Relaxed structures from a DFT study of Cu at the coincidence interface of Rh(111) with β-Si3N4(0001)

They can include metastable forms and reference structures, such as a clean host or a free molecule. Learned potentials proposed many of the starting structures, and made any amorphous part.

A periodic cell (CuN96Rh124Si72), relaxed in r2SCAN with the first 67 atoms held:
293
Lattice="13.4368 0 0 -6.7184 11.6366 0 0 0 22.7301" pbc="T T T"
Rh 10.272 2.327 1.402
Rh 6.217 4.758 1.366
Rh -0.51 6.887 1.366
Rh 3.595 9.337 1.402
Rh -5.709 11.634 1.366
Rh -0.433 11.614 1.402
Rh -0.466 2.345 1.535
Rh 4.921 2.306 1.535
Rh 8.904 4.659 1.485
Rh 2.261 6.991 1.535
Rh -1.768 9.264 1.485
Rh 6.298 9.356 1.485
Rh 11.728 0.051 1.618
Rh 7.529 2.377 1.618
Rh 0.896 9.215 1.618
Rh 3.647 0.031 1.661
Rh 8.957 0.002 1.681
Rh 2.267 2.318 1.717
Rh -1.8 4.586 1.661
Rh 0.871 4.637 1.717
Rh 3.578 4.687 1.717
Rh -3.114 6.835 1.651
Rh 4.869 7.025 1.661
Rh 7.474 7.039 1.651
Rh -4.362 9.404 1.651
N 11.208 1.064 20.898
N 2.041 1.397 20.892
N 6.912 1.42 20.898
N 4.489 4.951 20.892
N 0.186 5.294 20.892
N 8.804 5.269 20.897
N -2.246 8.872 20.897
N 6.876 9.138 20.897
N 2.033 9.158 20.898
Si 5.164 1.6 20.961
Si -1.199 2.488 20.961
Si 9.484 3.67 20.998
Si -1.53 5.523 21.014
Si 5.545 6.323 21.014
Si 2.751 7.554 20.961
Si 5.152 9.348 20.998
Si -1.201 10.26 20.998
Si -4.018 11.432 21.014
N -2.229 3.908 21.07
N 4.496 7.736 21.07
N -2.269 11.634 21.07
N 2.239 3.881 22.198
N 8.957 0.002 22.286
Si 10.708 0.246 22.33
Si 7.87 1.396 22.33
Si 1.521 2.25 22.301
N -0.155 2.424 22.279
N 4.697 2.535 22.279
Si 4.01 4.075 22.301
Si 1.185 5.318 22.301
N 2.175 6.682 22.279
N -4.48 7.76 22.282
Si 1.574 10 22.33
N 9.006 2.753 22.417
Si 8.342 6.039 22.371
N 6.59 6.101 22.415
N -1.86 6.539 22.415
Si -2.683 8.087 22.371
Si 7.775 9.152 22.371
N 4.597 10.22 22.417
N -0.169 10.305 22.417
N -4.733 10.638 22.415
Rh 6.289 1.531 3.693
Rh 11.621 1.548 3.692
Rh -3.101 8.517 3.746
Rh 2.256 8.555 3.685
Rh 0.885 1.528 3.763
Rh 3.632 1.552 3.823
Rh 8.958 1.562 3.799
Rh -0.467 3.838 3.83
Rh 4.953 3.878 3.763
Rh 7.608 3.886 3.808
Rh 10.3 3.855 3.803
Rh -1.778 6.189 3.79
Rh 0.887 6.221 3.758
Rh 3.563 6.243 3.825
Rh 6.257 6.201 3.795
Rh 8.93 6.183 3.75
Rh -0.449 8.517 3.803
Rh 4.915 8.547 3.798
Rh 7.611 8.569 3.75
Rh -4.467 10.874 3.798
Rh -1.768 10.868 3.798
Rh 0.888 10.854 3.793
Rh 3.594 10.854 3.807
Rh 6.287 10.863 3.811
Rh 2.243 3.872 3.874
Rh -4.474 7.754 5.883
Rh 2.236 10.081 5.946
Rh 2.228 0.788 5.952
Rh 4.959 0.781 5.987
Rh 7.627 0.785 5.958
Rh 10.317 0.763 5.955
Rh 12.98 0.776 5.985
Rh 0.879 3.102 6.017
Rh 3.598 3.078 6.016
Rh 6.282 3.084 5.984
Rh 8.971 3.11 5.997
Rh 11.646 3.07 5.992
Rh -0.425 5.436 5.955
Rh 2.257 5.441 6.008
Rh 4.928 5.404 5.954
Rh 7.61 5.423 5.968
Rh 10.3 5.428 5.965
Rh -1.779 7.749 5.965
Rh 0.91 7.763 5.964
Rh 3.572 7.768 5.986
Rh 6.282 7.759 5.963
Rh -5.813 10.09 5.975
Rh -3.131 10.08 5.955
Rh -0.456 10.083 5.979
Rh 4.94 10.073 5.994
Rh 0.883 0 8.14
Rh 3.564 0.018 8.103
Rh 6.279 4.622 8.136
Rh -1.746 4.66 8.095
Rh 4.928 6.935 8.097
Rh -3.164 7.005 8.139
Rh -0.419 7.007 8.134
Rh 7.661 7.001 8.133
Rh -4.465 9.258 8.136
Rh 0.874 9.322 8.131
Rh 2.252 11.628 8.138
Rh 6.288 0.025 8.165
Rh 2.233 2.317 8.166
Rh 10.346 2.296 8.162
Rh 7.661 2.361 8.197
Rh 3.596 4.638 8.161
Rh 0.904 4.662 8.165
Rh 9 4.667 8.182
Rh -1.808 9.329 8.165
Rh 3.56 9.281 8.153
Rh 6.277 9.264 8.18
Rh 4.953 11.573 8.206
Rh -0.423 2.316 8.276
Rh 4.933 2.334 8.271
Rh 2.234 6.958 8.263
Rh 6.347 6.19 10.185
Rh -1.809 6.262 10.175
Rh -4.497 10.793 10.185
Rh 9.014 1.536 10.328
Rh 10.477 3.839 10.299
Rh 2.246 3.865 10.303
Rh 4.816 8.39 10.294
Cu -0.477 8.558 10.328
Rh 2.106 8.571 10.335
Rh 3.569 10.788 10.341
Rh 0.859 10.854 10.33
Rh -1.822 10.991 10.303
Rh 11.646 1.393 10.372
Rh 6.416 1.596 10.365
Rh 0.939 1.458 10.505
Rh 3.555 1.691 10.498
Rh -0.294 3.816 10.52
Rh 4.991 3.935 10.519
Rh 7.692 3.9 10.454
Rh 3.472 6.086 10.521
Rh 0.814 6.195 10.491
Rh 9.001 6.209 10.464
Rh -3.102 8.537 10.473
Rh 7.6 8.493 10.47
Rh 6.281 10.771 10.467
N 2.065 1.372 12.28
Si 9.305 3.706 12.331
N 4.483 5.002 12.273
N 0.135 5.276 12.273
N 8.635 5.292 12.29
Si -1.588 5.576 12.317
Si 5.592 6.353 12.312
N -2.242 8.768 12.339
N 6.959 9.296 12.279
Si 5.243 9.496 12.325
Si -1.183 10.098 12.342
Si -4.031 11.379 12.319
N 11.224 1.223 12.393
N 6.763 1.393 12.392
Si 5.075 1.583 12.365
Si -1.201 2.592 12.374
N 11.073 3.962 12.385
Si 2.817 7.514 12.358
N 4.589 7.833 12.382
N 2.139 9.08 12.367
N -2.253 11.528 12.383
N 8.947 0.009 13.611
N 2.229 3.888 13.585
Si 10.688 0.252 13.678
Si 7.869 1.397 13.677
Si 1.55 2.286 13.678
Si 3.954 4.1 13.678
Si 1.183 5.278 13.672
Si 8.218 6.174 13.716
N 8.928 7.764 13.679
Si -2.772 7.944 13.729
Si 7.927 9.192 13.712
Si 1.566 10.016 13.666
N -0.185 10.154 13.747
N -0.182 2.515 13.774
N 4.622 2.487 13.772
N 8.872 2.838 13.754
N 6.5 6.346 13.782
N -2.048 6.366 13.786
N 2.246 6.668 13.761
N 4.72 10.301 13.755
N -4.497 10.591 13.786
N 0.215 5.319 15.147
N 4.482 0.006 15.154
N 11.189 1.051 15.17
N 2.002 1.426 15.151
N 6.926 1.427 15.168
Si 5.184 1.62 15.184
Si -1.208 2.462 15.188
Si 9.428 3.693 15.178
N 11.184 3.878 15.156
N 4.474 4.919 15.151
N 8.714 5.301 15.164
Si -1.539 5.488 15.193
Si 5.496 6.351 15.194
Si 2.714 7.578 15.18
N 4.463 7.776 15.153
N -2.246 8.795 15.179
N 2.012 9.183 15.16
N 6.93 9.2 15.163
Si 5.182 9.389 15.177
Si -1.201 10.209 15.178
Si -3.988 11.46 15.195
N 8.951 0.006 16.59
Si 10.697 0.199 16.6
Si 7.911 1.422 16.598
Si 1.524 2.275 16.595
N -0.227 2.448 16.623
N 4.707 2.473 16.622
N 8.935 2.855 16.625
N 2.232 3.885 16.579
Si 3.981 4.076 16.595
Si 1.191 5.305 16.591
Si 8.24 6.153 16.608
N -2.012 6.346 16.637
N 6.486 6.329 16.632
N 2.217 6.735 16.617
N 8.949 7.763 16.61
Si -2.739 7.953 16.616
Si 7.911 9.183 16.606
Si 1.526 10.034 16.595
N -0.227 10.202 16.624
N 4.707 10.232 16.627
N -4.498 10.615 16.634
N 11.207 1.03 18.047
N 1.997 1.413 18.04
N 6.937 1.443 18.046
N 4.493 4.912 18.041
N 0.214 5.325 18.04
N 8.717 5.292 18.049
N 1.996 9.176 18.042
N 4.473 0.002 18.086
Si 5.184 1.612 18.062
Si -1.206 2.464 18.064
Si 9.446 3.691 18.074
N 11.192 3.885 18.088
Si -1.538 5.496 18.087
Si 5.518 6.343 18.086
Si 2.726 7.573 18.059
N 4.476 7.761 18.086
N -2.228 8.793 18.056
N 6.932 9.2 18.05
Si 5.18 9.371 18.074
Si -1.204 10.224 18.074
Si -3.995 11.446 18.086
N 8.955 0.003 19.508
Si 10.704 0.185 19.481
Si 7.923 1.426 19.48
Si 1.522 2.27 19.477
N -0.228 2.454 19.494
N 4.706 2.461 19.495
N 8.959 2.846 19.524
N 2.237 3.882 19.49
Si 3.99 4.068 19.476
Si 1.199 5.308 19.475
Si 8.255 6.147 19.493
N 6.506 6.32 19.532
N -2.01 6.359 19.535
N 2.232 6.731 19.493
N 8.955 7.76 19.516
Si -2.735 7.961 19.496
Si 7.907 9.173 19.492
Si 1.521 10.033 19.48
N -0.227 10.222 19.524
N 4.696 10.214 19.525
N -4.505 10.602 19.533

A periodic cell (CuN96Rh124Si72), relaxed in r2SCAN with the first 67 atoms held:
293
Lattice="13.4368 0 0 -6.7184 11.6366 0 0 0 22.7301" pbc="T T T"
Rh 10.272 2.327 1.402
Rh 6.217 4.758 1.366
Rh -0.51 6.887 1.366
Rh 3.595 9.337 1.402
Rh -5.709 11.634 1.366
Rh -0.433 11.614 1.402
Rh -0.466 2.345 1.535
Rh 4.921 2.306 1.535
Rh 8.904 4.659 1.485
Rh 2.261 6.991 1.535
Rh -1.768 9.264 1.485
Rh 6.298 9.356 1.485
Rh 11.728 0.051 1.618
Rh 7.529 2.377 1.618
Rh 0.896 9.215 1.618
Rh 3.647 0.031 1.661
Rh 8.957 0.002 1.681
Rh 2.267 2.318 1.717
Rh -1.8 4.586 1.661
Rh 0.871 4.637 1.717
Rh 3.578 4.687 1.717
Rh -3.114 6.835 1.651
Rh 4.869 7.025 1.661
Rh 7.474 7.039 1.651
Rh -4.362 9.404 1.651
N 11.208 1.064 20.898
N 2.041 1.397 20.892
N 6.912 1.42 20.898
N 4.489 4.951 20.892
N 0.186 5.294 20.892
N 8.804 5.269 20.897
N -2.246 8.872 20.897
N 6.876 9.138 20.897
N 2.033 9.158 20.898
Si 5.164 1.6 20.961
Si -1.199 2.488 20.961
Si 9.484 3.67 20.998
Si -1.53 5.523 21.014
Si 5.545 6.323 21.014
Si 2.751 7.554 20.961
Si 5.152 9.348 20.998
Si -1.201 10.26 20.998
Si -4.018 11.432 21.014
N -2.229 3.908 21.07
N 4.496 7.736 21.07
N -2.269 11.634 21.07
N 2.239 3.881 22.198
N 8.957 0.002 22.286
Si 10.708 0.246 22.33
Si 7.87 1.396 22.33
Si 1.521 2.25 22.301
N -0.155 2.424 22.279
N 4.697 2.535 22.279
Si 4.01 4.075 22.301
Si 1.185 5.318 22.301
N 2.175 6.682 22.279
N -4.48 7.76 22.282
Si 1.574 10 22.33
N 9.006 2.753 22.417
Si 8.342 6.039 22.371
N 6.59 6.101 22.415
N -1.86 6.539 22.415
Si -2.683 8.087 22.371
Si 7.775 9.152 22.371
N 4.597 10.22 22.417
N -0.169 10.305 22.417
N -4.733 10.638 22.415
Rh 6.282 1.535 3.693
Rh 11.62 1.553 3.69
Rh 8.926 6.186 3.75
Rh -3.103 8.52 3.749
Rh 2.249 8.555 3.694
Rh 7.608 8.572 3.75
Rh 0.881 1.532 3.761
Rh 3.628 1.554 3.823
Rh 8.955 1.56 3.802
Rh -0.471 3.839 3.826
Rh 4.95 3.88 3.762
Rh 7.605 3.886 3.811
Rh 10.295 3.858 3.806
Rh -1.782 6.194 3.792
Rh 0.882 6.228 3.759
Rh 3.559 6.248 3.825
Rh 6.253 6.203 3.793
Rh -0.451 8.524 3.811
Rh 4.909 8.552 3.799
Rh -4.474 10.878 3.791
Rh -1.772 10.868 3.806
Rh 0.887 10.857 3.804
Rh 3.589 10.86 3.808
Rh 6.28 10.865 3.812
Rh 2.239 3.877 3.875
Rh 2.221 0.79 5.945
Rh -0.428 5.439 5.946
Rh 4.921 5.41 5.947
Rh 8.955 7.758 5.883
Rh 4.952 0.787 5.989
Rh 7.616 0.79 5.956
Rh 10.311 0.766 5.958
Rh 12.969 0.781 5.981
Rh 0.871 3.105 6.013
Rh 3.592 3.082 6.014
Rh 6.276 3.086 5.985
Rh 8.966 3.104 6.005
Rh 11.639 3.076 5.993
Rh 7.605 5.424 5.966
Rh 10.292 5.431 5.965
Rh 2.251 5.45 6.009
Rh -1.785 7.755 5.966
Rh 0.905 7.772 5.983
Rh 3.563 7.776 5.991
Rh 6.272 7.766 5.962
Rh -5.824 10.094 5.97
Rh -3.132 10.08 5.966
Rh -0.454 10.093 6.004
Rh 2.222 10.081 5.958
Rh 4.921 10.079 6.003
Rh 0.877 0.009 8.129
Rh 3.543 0.028 8.094
Cu 8.957 0 8.114
Rh 6.27 4.633 8.135
Rh -1.749 4.674 8.098
Rh 4.922 6.938 8.096
Rh -3.176 7.006 8.134
Rh -0.435 6.993 8.132
Rh 7.652 7.005 8.129
Rh -4.482 9.264 8.134
Rh 6.278 0.048 8.162
Rh 2.228 2.327 8.165
Rh 10.336 2.297 8.165
Rh 7.652 2.365 8.2
Rh 3.586 4.646 8.158
Rh 0.902 4.665 8.16
Rh 8.993 4.67 8.187
Rh -1.825 9.334 8.186
Rh 0.839 9.322 8.201
Rh 3.538 9.294 8.162
Rh 6.263 9.271 8.186
Rh 4.939 11.586 8.198
Rh -0.429 2.322 8.27
Rh 4.921 2.343 8.271
Rh 2.226 6.968 8.268
Rh 6.339 6.2 10.185
Rh -1.823 6.27 10.187
Rh -4.519 10.807 10.184
Rh 9.004 1.531 10.315
Rh 10.47 3.847 10.293
Rh 2.242 3.877 10.295
Rh 4.817 8.406 10.294
Rh 3.541 10.83 10.314
Rh 0.891 10.912 10.312
Rh -1.848 11.017 10.291
Rh 11.638 1.406 10.359
Rh 6.401 1.621 10.361
Rh 2.113 8.607 10.357
Rh 6.268 10.779 10.447
Rh 0.931 1.469 10.513
Rh 3.548 1.703 10.513
Rh -0.297 3.829 10.512
Rh 4.981 3.946 10.511
Rh 7.687 3.921 10.467
Rh 3.468 6.099 10.515
Rh 0.808 6.213 10.507
Rh 8.992 6.208 10.458
Rh 7.592 8.501 10.473
Rh -3.155 8.565 10.471
Rh -0.521 8.576 10.453
N 2.08 1.363 12.279
Si 9.312 3.682 12.323
N 4.492 4.997 12.276
N 0.142 5.27 12.277
N 8.631 5.268 12.282
Si -1.582 5.552 12.315
Si 5.598 6.35 12.314
N -2.167 8.72 12.289
N 6.966 9.274 12.289
Si 5.255 9.488 12.321
Si -1.129 10.098 12.322
Si -4.019 11.366 12.316
N 11.24 1.207 12.386
N 6.771 1.371 12.387
Si 5.08 1.56 12.367
Si -1.188 2.576 12.366
N 11.079 3.943 12.381
Si 2.826 7.498 12.367
N 4.594 7.826 12.38
N 2.144 9.056 12.385
N -2.238 11.5 12.38
N 8.958 -0.001 13.608
N 2.239 3.878 13.585
Si 10.699 0.243 13.673
Si 7.876 1.385 13.674
Si 1.56 2.276 13.677
Si 3.965 4.091 13.675
Si 1.191 5.266 13.675
Si 8.232 6.163 13.707
N 8.957 7.754 13.658
Si -2.74 7.924 13.71
Si 7.942 9.177 13.711
Si 1.58 10.006 13.673
N -0.172 2.507 13.77
N 4.632 2.475 13.769
N 8.879 2.825 13.752
N -2.037 6.346 13.783
N 6.514 6.346 13.781
N 2.257 6.652 13.769
N -0.169 10.153 13.751
N 4.728 10.292 13.75
N -4.479 10.575 13.783
N 4.485 4.91 15.149
N 0.222 5.309 15.149
N 4.49 -0.001 15.153
N 11.198 1.042 15.166
N 2.009 1.416 15.15
N 6.934 1.418 15.167
Si 5.192 1.613 15.184
Si -1.2 2.453 15.184
Si 9.434 3.684 15.174
N 11.191 3.868 15.154
N 8.723 5.295 15.159
Si -1.53 5.476 15.193
Si 5.507 6.344 15.192
Si 2.724 7.569 15.184
N 4.473 7.768 15.153
N -2.231 8.786 15.16
N 2.022 9.175 15.166
N 6.942 9.189 15.161
Si 5.192 9.381 15.173
Si -1.19 10.206 15.173
Si -3.978 11.451 15.193
N 8.957 0 16.588
Si 10.704 0.192 16.597
Si 7.918 1.416 16.597
Si 1.53 2.268 16.594
N -0.221 2.442 16.621
N 4.713 2.467 16.62
N 8.94 2.85 16.624
N 2.239 3.879 16.578
Si 3.988 4.07 16.593
Si 1.198 5.298 16.594
Si 8.247 6.148 16.604
N -2.005 6.341 16.633
N 6.493 6.323 16.632
N 2.224 6.728 16.62
N -4.479 7.758 16.601
Si -2.731 7.948 16.605
Si 7.918 9.177 16.606
Si 1.532 10.028 16.596
N -0.221 10.196 16.623
N 4.716 10.226 16.623
N -4.49 10.608 16.633
N 11.211 1.026 18.044
N 2.001 1.409 18.04
N 6.942 1.439 18.045
N 4.497 4.909 18.039
N 0.218 5.321 18.04
N 8.722 5.29 18.048
N -2.224 8.789 18.048
N 2.001 9.172 18.044
N 6.937 9.196 18.049
N 4.477 -0.001 18.085
Si 5.188 1.609 18.062
Si -1.202 2.461 18.061
Si 9.449 3.688 18.072
N -2.241 3.881 18.086
Si -1.534 5.493 18.085
Si 5.523 6.34 18.085
Si 2.731 7.569 18.061
N 4.48 7.758 18.085
Si 5.185 9.367 18.072
Si -1.2 10.22 18.072
Si -3.991 11.442 18.086
N 8.957 0.001 19.508
Si 10.706 0.184 19.48
Si 7.925 1.425 19.48
Si 1.523 2.269 19.476
N -0.226 2.452 19.494
N 4.708 2.459 19.494
N 8.961 2.845 19.523
N 2.239 3.88 19.49
Si 3.992 4.066 19.476
Si 1.201 5.306 19.476
Si 8.257 6.145 19.492
N 6.508 6.319 19.532
N -2.008 6.358 19.532
N 2.234 6.729 19.494
N -4.48 7.759 19.513
Si -2.733 7.96 19.492
Si 7.909 9.171 19.492
Si 1.523 10.032 19.48
N -0.225 10.22 19.523
N 4.699 10.213 19.523
N -4.503 10.6 19.533

A periodic cell (CuN96Rh124Si72), relaxed in r2SCAN with the first 67 atoms held:
293
Lattice="13.4368 0 0 -6.7184 11.6366 0 0 0 22.7301" pbc="T T T"
Rh 10.272 2.327 1.402
Rh 6.217 4.758 1.366
Rh -0.51 6.887 1.366
Rh 3.595 9.337 1.402
Rh -5.709 11.634 1.366
Rh -0.433 11.614 1.402
Rh -0.466 2.345 1.535
Rh 4.921 2.306 1.535
Rh 8.904 4.659 1.485
Rh 2.261 6.991 1.535
Rh -1.768 9.264 1.485
Rh 6.298 9.356 1.485
Rh 11.728 0.051 1.618
Rh 7.529 2.377 1.618
Rh 0.896 9.215 1.618
Rh 3.647 0.031 1.661
Rh 8.957 0.002 1.681
Rh 2.267 2.318 1.717
Rh -1.8 4.586 1.661
Rh 0.871 4.637 1.717
Rh 3.578 4.687 1.717
Rh -3.114 6.835 1.651
Rh 4.869 7.025 1.661
Rh 7.474 7.039 1.651
Rh -4.362 9.404 1.651
N 11.208 1.064 20.898
N 2.041 1.397 20.892
N 6.912 1.42 20.898
N 4.489 4.951 20.892
N 0.186 5.294 20.892
N 8.804 5.269 20.897
N -2.246 8.872 20.897
N 6.876 9.138 20.897
N 2.033 9.158 20.898
Si 5.164 1.6 20.961
Si -1.199 2.488 20.961
Si 9.484 3.67 20.998
Si -1.53 5.523 21.014
Si 5.545 6.323 21.014
Si 2.751 7.554 20.961
Si 5.152 9.348 20.998
Si -1.201 10.26 20.998
Si -4.018 11.432 21.014
N -2.229 3.908 21.07
N 4.496 7.736 21.07
N -2.269 11.634 21.07
N 2.239 3.881 22.198
N 8.957 0.002 22.286
Si 10.708 0.246 22.33
Si 7.87 1.396 22.33
Si 1.521 2.25 22.301
N -0.155 2.424 22.279
N 4.697 2.535 22.279
Si 4.01 4.075 22.301
Si 1.185 5.318 22.301
N 2.175 6.682 22.279
N -4.48 7.76 22.282
Si 1.574 10 22.33
N 9.006 2.753 22.417
Si 8.342 6.039 22.371
N 6.59 6.101 22.415
N -1.86 6.539 22.415
Si -2.683 8.087 22.371
Si 7.775 9.152 22.371
N 4.597 10.22 22.417
N -0.169 10.305 22.417
N -4.733 10.638 22.415
Rh 6.286 1.535 3.692
Rh 11.619 1.552 3.686
Rh -3.103 8.522 3.749
Rh 2.251 8.56 3.694
Rh 0.884 1.532 3.762
Rh 3.63 1.556 3.825
Rh 8.956 1.567 3.796
Rh -0.469 3.833 3.826
Rh 4.95 3.882 3.765
Rh 7.604 3.891 3.807
Rh 10.3 3.862 3.804
Rh -1.778 6.198 3.797
Rh 0.88 6.228 3.761
Rh 3.558 6.247 3.826
Rh 6.253 6.205 3.792
Rh 8.929 6.187 3.751
Rh -0.45 8.52 3.811
Rh 4.909 8.552 3.796
Rh 7.61 8.573 3.751
Rh -4.471 10.88 3.792
Rh -1.771 10.87 3.807
Rh 0.885 10.854 3.8
Rh 3.594 10.86 3.802
Rh 6.285 10.866 3.808
Rh 2.24 3.88 3.877
Rh 2.225 0.793 5.949
Rh -4.475 7.763 5.885
Rh 4.957 0.789 5.985
Rh 7.622 0.791 5.954
Rh 10.312 0.77 5.951
Rh 12.976 0.784 5.977
Rh 0.875 3.111 6.019
Rh 3.593 3.088 6.016
Rh 6.278 3.092 5.985
Rh 8.966 3.118 5.993
Rh 11.645 3.079 5.99
Rh -3.137 5.436 5.969
Rh -0.429 5.435 5.95
Rh 4.922 5.415 5.952
Rh 7.607 5.431 5.965
Rh 2.245 5.454 6.018
Rh -1.784 7.752 5.974
Rh 0.896 7.766 5.981
Rh 3.563 7.778 5.989
Rh 6.275 7.769 5.956
Rh -5.816 10.098 5.97
Rh -3.13 10.082 5.97
Rh -0.459 10.082 6.001
Rh 2.222 10.084 5.961
Rh 4.931 10.078 5.991
Rh 0.877 0.014 8.131
Rh 3.557 0.037 8.1
Rh 8.969 0.013 8.131
Rh 6.278 4.634 8.137
Rh -1.748 4.681 8.093
Rh 4.928 6.95 8.096
Rh -3.176 7.007 8.13
Cu -0.409 7.012 8.124
Rh 7.647 7.013 8.126
Rh -4.473 9.267 8.134
Rh 6.278 0.05 8.16
Rh 2.232 2.326 8.17
Rh 10.339 2.308 8.157
Rh 7.655 2.379 8.198
Rh 0.901 4.685 8.165
Rh 3.593 4.651 8.162
Rh 8.995 4.681 8.184
Rh -1.819 9.333 8.181
Rh 0.843 9.321 8.194
Rh 3.549 9.294 8.152
Rh 6.27 9.279 8.18
Rh 4.953 11.592 8.188
Rh -0.424 2.328 8.269
Rh 4.928 2.349 8.273
Rh 2.239 6.976 8.261
Rh 6.345 6.21 10.186
Rh -1.777 6.294 10.167
Rh -4.511 10.812 10.18
Rh 9.011 1.57 10.334
Rh 2.252 3.888 10.298
Rh 10.473 3.854 10.285
Rh 4.819 8.415 10.292
Rh 3.573 10.824 10.326
Rh 0.879 10.914 10.321
Rh -1.835 11.034 10.296
Rh 11.645 1.417 10.361
Rh 6.404 1.629 10.367
Rh -0.491 8.58 10.415
Rh 2.125 8.615 10.351
Rh 6.27 10.792 10.443
Rh 0.937 1.478 10.513
Rh 3.554 1.71 10.518
Rh -0.292 3.854 10.505
Rh 7.691 3.929 10.473
Rh 4.982 3.954 10.508
Rh 3.482 6.106 10.502
Rh 0.82 6.229 10.517
Rh 8.99 6.218 10.455
Rh 7.602 8.511 10.47
Rh -3.141 8.557 10.461
N 2.083 1.361 12.28
Si 9.315 3.684 12.325
N 4.495 4.992 12.277
N 0.139 5.277 12.273
N 8.627 5.267 12.278
Si -1.585 5.562 12.3
Si 5.595 6.345 12.312
N -2.212 8.722 12.301
N 6.969 9.271 12.289
Si 5.26 9.485 12.325
Si -1.147 10.067 12.316
Si -4.019 11.362 12.316
N 11.23 1.218 12.388
N 6.77 1.366 12.39
Si 5.079 1.547 12.372
Si -1.188 2.582 12.362
N 11.08 3.952 12.371
Si 2.823 7.498 12.361
N 4.593 7.825 12.377
N 2.149 9.06 12.382
N -2.238 11.49 12.383
N 2.237 3.877 13.58
N 2.237 11.634 13.612
Si 10.696 0.244 13.673
Si 7.876 1.384 13.676
Si 1.559 2.275 13.675
Si 3.964 4.087 13.674
Si 1.19 5.267 13.671
Si 8.224 6.158 13.708
N 8.944 7.747 13.67
Si -2.757 7.921 13.717
Si 7.938 9.175 13.715
Si 1.575 10.004 13.67
N -0.176 10.137 13.742
N -0.174 2.508 13.766
N 4.63 2.47 13.77
N 8.879 2.825 13.753
N -2.042 6.346 13.775
N 6.508 6.341 13.781
N 2.255 6.653 13.765
N 4.73 10.293 13.751
N -4.484 10.573 13.785
N 2.007 1.415 15.149
N 4.482 4.907 15.148
N 0.22 5.309 15.145
N 11.196 1.042 15.166
N 6.933 1.417 15.168
Si 5.191 1.61 15.186
Si -1.201 2.453 15.182
Si 9.433 3.683 15.175
N 11.189 3.867 15.151
N 8.719 5.291 15.159
Si -1.533 5.476 15.187
Si 5.503 6.342 15.192
Si 2.721 7.569 15.181
N 4.47 7.767 15.151
N -2.238 8.783 15.163
N 2.02 9.174 15.163
N 6.939 9.189 15.164
Si 5.19 9.381 15.175
Si -1.194 10.2 15.169
Si -3.981 11.45 15.193
N -2.23 11.633 15.152
N 8.956 -0.001 16.589
Si 10.702 0.192 16.597
Si 7.917 1.415 16.598
Si 1.528 2.267 16.593
N -0.223 2.442 16.619
N 4.711 2.465 16.621
N 8.94 2.849 16.625
N 2.236 3.878 16.576
Si 3.986 4.069 16.593
Si 1.196 5.298 16.591
Si 8.245 6.147 16.604
N -2.007 6.339 16.629
N 6.491 6.322 16.631
N 2.223 6.727 16.618
N 8.955 7.756 16.605
Si -2.733 7.946 16.607
Si 7.916 9.176 16.608
Si 1.531 10.027 16.595
N -0.223 10.194 16.619
N 4.713 10.226 16.624
N -4.492 10.608 16.634
N 11.21 1.026 18.044
N 2 1.409 18.04
N 6.941 1.439 18.045
N 4.496 4.908 18.039
N 0.217 5.321 18.038
N 8.72 5.289 18.048
N -2.225 8.788 18.049
N 1.999 9.172 18.043
Si 5.187 1.608 18.062
Si -1.203 2.46 18.061
Si 9.449 3.687 18.073
N -2.242 3.881 18.085
Si -1.535 5.492 18.083
Si 5.521 6.339 18.085
Si 2.729 7.568 18.06
N 4.479 7.757 18.085
N 6.935 9.196 18.05
Si 5.184 9.367 18.073
Si -1.201 10.219 18.07
Si -3.992 11.442 18.085
N -2.242 11.635 18.085
N 8.957 0.001 19.508
Si 10.706 0.184 19.48
Si 7.924 1.424 19.48
Si 1.523 2.268 19.475
N -0.227 2.452 19.493
N 4.707 2.459 19.494
N 8.961 2.844 19.524
N 2.238 3.88 19.489
Si 3.991 4.066 19.476
Si 1.2 5.305 19.475
Si 8.257 6.145 19.491
N 6.507 6.318 19.532
N -2.008 6.357 19.531
N 2.234 6.729 19.493
N -4.48 7.759 19.514
Si -2.733 7.959 19.493
Si 7.909 9.171 19.493
Si 1.522 10.031 19.479
N -0.226 10.219 19.522
N 4.698 10.212 19.523
N -4.503 10.6 19.533
